Relaxed structures: P63/mmc Zn(0001) on I4/mmm Y2BiO2(103)

18 cells of Zn(0001) on 3 of Y2BiO2(103), with [01-10] along [3-1-1]; the film is strained by −0.3% and −4.6% in the plane and +5.4% along its normal. The learned potential PET-MAD placed the film on the substrate, for up to three pairs of terminations. DFT then relaxed up to 6 Å on each side of the interface, with the rest of the substrate held and the rest of the film rigid, and the same atoms of each slab alone.

The interface (Bi12O24Y24Zn90), relaxed in r2SCAN+rVV10:
150
Lattice="1.9276 8.8509 0 -11.5655 0 0 0 0 35.84" pbc="T T F"
O -7.711 3.675 6.737
O -3.855 3.675 6.737
O 0 3.675 6.737
Y -9.641 4.497 7.428
Y -5.785 4.497 7.428
Y -1.93 4.497 7.428
Bi -7.725 7.44 7.546
Bi -3.87 7.44 7.546
Bi -0.015 7.44 7.546
Y -7.713 1.634 7.608
Y -3.857 1.634 7.608
Y -0.002 1.634 7.608
O -9.64 2.465 8.246
O -5.785 2.465 8.246
O -1.929 2.465 8.246
O -7.711 1.284 9.747
O -3.856 1.284 9.747
O -0.001 1.284 9.747
Bi -7.71 5.031 10.434
Bi -3.854 5.031 10.434
Bi 0.001 5.031 10.434
Y -9.641 8.012 10.445
Y -5.785 8.012 10.445
Y -1.93 8.012 10.445
Y -9.641 2.106 10.483
Y -5.786 2.106 10.483
Y -1.93 2.106 10.483
O -9.64 0.008 11.168
O -5.785 0.008 11.168
O -1.929 0.008 11.168
O -9.632 7.553 12.633
O -5.794 7.551 12.621
O -1.923 7.563 12.622
Bi -7.728 2.549 13.35
Bi -3.863 2.582 13.291
Bi 0.031 2.551 13.341
Y -7.708 8.397 13.348
Y -3.864 8.397 13.339
Y 0.006 8.4 13.34
Y -9.632 5.469 13.412
Y -5.796 5.472 13.387
Y -1.919 5.489 13.377
O -7.716 6.301 14.15
O -3.865 6.301 14.094
O 0.017 6.308 14.128
O -9.638 5.018 15.638
O -5.775 5.008 15.59
O -1.933 5.084 15.568
Bi -3.813 0.08 16.105
Bi -7.735 0.014 16.198
Y -1.946 2.944 16.182
Bi -0.006 0.049 16.261
Y -9.668 2.909 16.337
Y -5.723 2.901 16.273
Y -7.695 5.785 16.316
Y -3.865 5.896 16.267
Y -0.01 5.865 16.302
O -0.059 3.728 16.933
O -7.677 3.596 16.967
O -3.815 3.763 16.952
Zn -6.416 7.283 18.9
Zn -8.927 7.684 18.944
Zn -2.291 8.746 18.932
Zn -6.69 0.431 19.029
Zn -0.032 1.298 19.019
Zn -7.478 2.936 18.984
Zn -0.708 3.785 18.977
Zn -3.289 4.205 18.976
Zn 0.129 8.202 19.235
Zn -1.565 6.217 19.345
Zn -3.987 6.766 19.422
Zn -9.144 0.827 19.509
Zn -2.476 1.825 19.518
Zn -5.706 4.838 19.542
Zn -5.035 2.307 19.583
Zn -8.168 5.346 19.618
Zn 0.925 5.771 19.552
Zn -9.89 3.265 19.666
Zn 1.575 8.787 21.428
Zn -5.117 7.819 21.554
Zn -2.629 7.309 21.695
Zn -7.761 1.402 21.844
Zn -3.578 2.884 21.773
Zn 0.547 4.333 21.831
Zn -0.176 6.817 21.826
Zn -2.831 0.397 21.851
Zn -5.312 0.883 21.888
Zn -10.255 1.859 21.931
Zn -1.131 2.363 21.906
Zn -6.058 3.359 21.872
Zn -8.516 3.854 21.887
Zn -1.893 4.836 21.861
Zn -4.34 5.354 21.887
Zn -6.801 5.856 21.89
Zn -9.281 6.356 21.871
Zn -7.564 8.282 21.907
Zn -6.694 0.405 24.208
Zn -9.157 0.896 24.208
Zn -0.054 1.388 24.208
Zn -2.517 1.88 24.208
Zn -4.981 2.371 24.208
Zn -7.444 2.863 24.208
Zn -9.906 3.355 24.208
Zn -0.804 3.847 24.208
Zn -3.267 4.338 24.208
Zn -5.73 4.83 24.208
Zn -8.193 5.322 24.208
Zn 0.909 5.813 24.208
Zn -1.554 6.305 24.208
Zn -4.017 6.797 24.208
Zn -6.48 7.289 24.208
Zn -8.943 7.78 24.208
Zn 0.16 8.272 24.208
Zn -2.303 8.764 24.208
Zn -2.872 0.413 26.64
Zn -5.335 0.904 26.64
Zn -7.798 1.396 26.64
Zn -10.261 1.888 26.64
Zn -1.158 2.38 26.64
Zn -3.621 2.871 26.64
Zn -6.084 3.363 26.64
Zn -8.547 3.855 26.64
Zn 0.555 4.346 26.64
Zn -1.908 4.838 26.64
Zn -4.371 5.33 26.64
Zn -6.834 5.822 26.64
Zn -9.297 6.313 26.64
Zn -0.194 6.805 26.64
Zn -2.657 7.297 26.64
Zn -5.12 7.788 26.64
Zn -7.583 8.28 26.64
Zn 1.519 8.772 26.64
Zn -6.71 0.37 29.125
Zn -9.172 0.862 29.125
Zn -0.07 1.354 29.125
Zn -2.533 1.845 29.125
Zn -4.996 2.337 29.125
Zn -7.459 2.829 29.125
Zn -9.922 3.321 29.125
Zn -0.82 3.812 29.125
Zn -3.283 4.304 29.125
Zn -5.746 4.796 29.125
Zn -8.209 5.288 29.125
Zn 0.894 5.779 29.125
Zn -1.569 6.271 29.125
Zn -4.032 6.763 29.125
Zn -6.495 7.254 29.125
Zn -8.958 7.746 29.125
Zn 0.144 8.238 29.125
Zn -2.319 8.73 29.125

The strained slab of P63/mmc Zn(0001) alone (Zn90), relaxed in r2SCAN+rVV10:
90
Lattice="1.9276 8.8509 0 -11.5655 0 0 0 0 23.04" pbc="T T F"
Zn -6.697 0.385 6.66
Zn -9.16 0.877 6.656
Zn -0.058 1.369 6.659
Zn -2.521 1.86 6.658
Zn -4.984 2.352 6.661
Zn -7.447 2.844 6.656
Zn -9.91 3.336 6.66
Zn -0.808 3.827 6.656
Zn -3.271 4.319 6.663
Zn -5.733 4.811 6.654
Zn -8.197 5.302 6.663
Zn 0.906 5.794 6.658
Zn -1.557 6.286 6.658
Zn -4.02 6.777 6.658
Zn -6.483 7.269 6.66
Zn -8.946 7.761 6.657
Zn 0.156 8.253 6.659
Zn -2.307 8.744 6.658
Zn -2.848 0.425 9.141
Zn -5.312 0.916 9.141
Zn -7.774 1.408 9.143
Zn -10.238 1.9 9.139
Zn -1.135 2.391 9.14
Zn -3.598 2.883 9.143
Zn -6.061 3.375 9.139
Zn -8.524 3.866 9.139
Zn 0.578 4.358 9.143
Zn -1.885 4.85 9.14
Zn -4.348 5.342 9.14
Zn -6.811 5.833 9.141
Zn -9.274 6.326 9.143
Zn -0.171 6.817 9.139
Zn -2.634 7.309 9.142
Zn -5.097 7.8 9.139
Zn -7.56 8.292 9.141
Zn 1.542 8.784 9.14
Zn -6.688 0.415 11.514
Zn -9.151 0.906 11.514
Zn -0.048 1.398 11.514
Zn -2.511 1.89 11.514
Zn -4.974 2.381 11.514
Zn -7.437 2.873 11.514
Zn -9.9 3.365 11.514
Zn -0.798 3.857 11.514
Zn -3.261 4.348 11.514
Zn -5.724 4.84 11.514
Zn -8.187 5.332 11.514
Zn 0.916 5.824 11.514
Zn -1.547 6.315 11.514
Zn -4.01 6.807 11.514
Zn -6.473 7.299 11.514
Zn -8.936 7.79 11.514
Zn 0.166 8.282 11.514
Zn -2.297 8.774 11.514
Zn -2.865 0.423 13.945
Zn -5.328 0.914 13.945
Zn -7.791 1.406 13.945
Zn -10.254 1.898 13.945
Zn -1.152 2.39 13.945
Zn -3.615 2.881 13.945
Zn -6.078 3.373 13.945
Zn -8.541 3.865 13.945
Zn 0.562 4.356 13.945
Zn -1.901 4.848 13.945
Zn -4.364 5.34 13.945
Zn -6.827 5.832 13.945
Zn -9.29 6.323 13.945
Zn -0.188 6.815 13.945
Zn -2.651 7.307 13.945
Zn -5.114 7.798 13.945
Zn -7.577 8.29 13.945
Zn 1.525 8.782 13.945
Zn -6.703 0.381 16.43
Zn -9.166 0.872 16.43
Zn -0.064 1.364 16.43
Zn -2.527 1.856 16.43
Zn -4.99 2.347 16.43
Zn -7.453 2.839 16.43
Zn -9.916 3.331 16.43
Zn -0.813 3.822 16.43
Zn -3.276 4.314 16.43
Zn -5.739 4.806 16.43
Zn -8.202 5.298 16.43
Zn 0.9 5.789 16.43
Zn -1.563 6.281 16.43
Zn -4.026 6.773 16.43
Zn -6.489 7.264 16.43
Zn -8.952 7.756 16.43
Zn 0.15 8.248 16.43
Zn -2.313 8.74 16.43
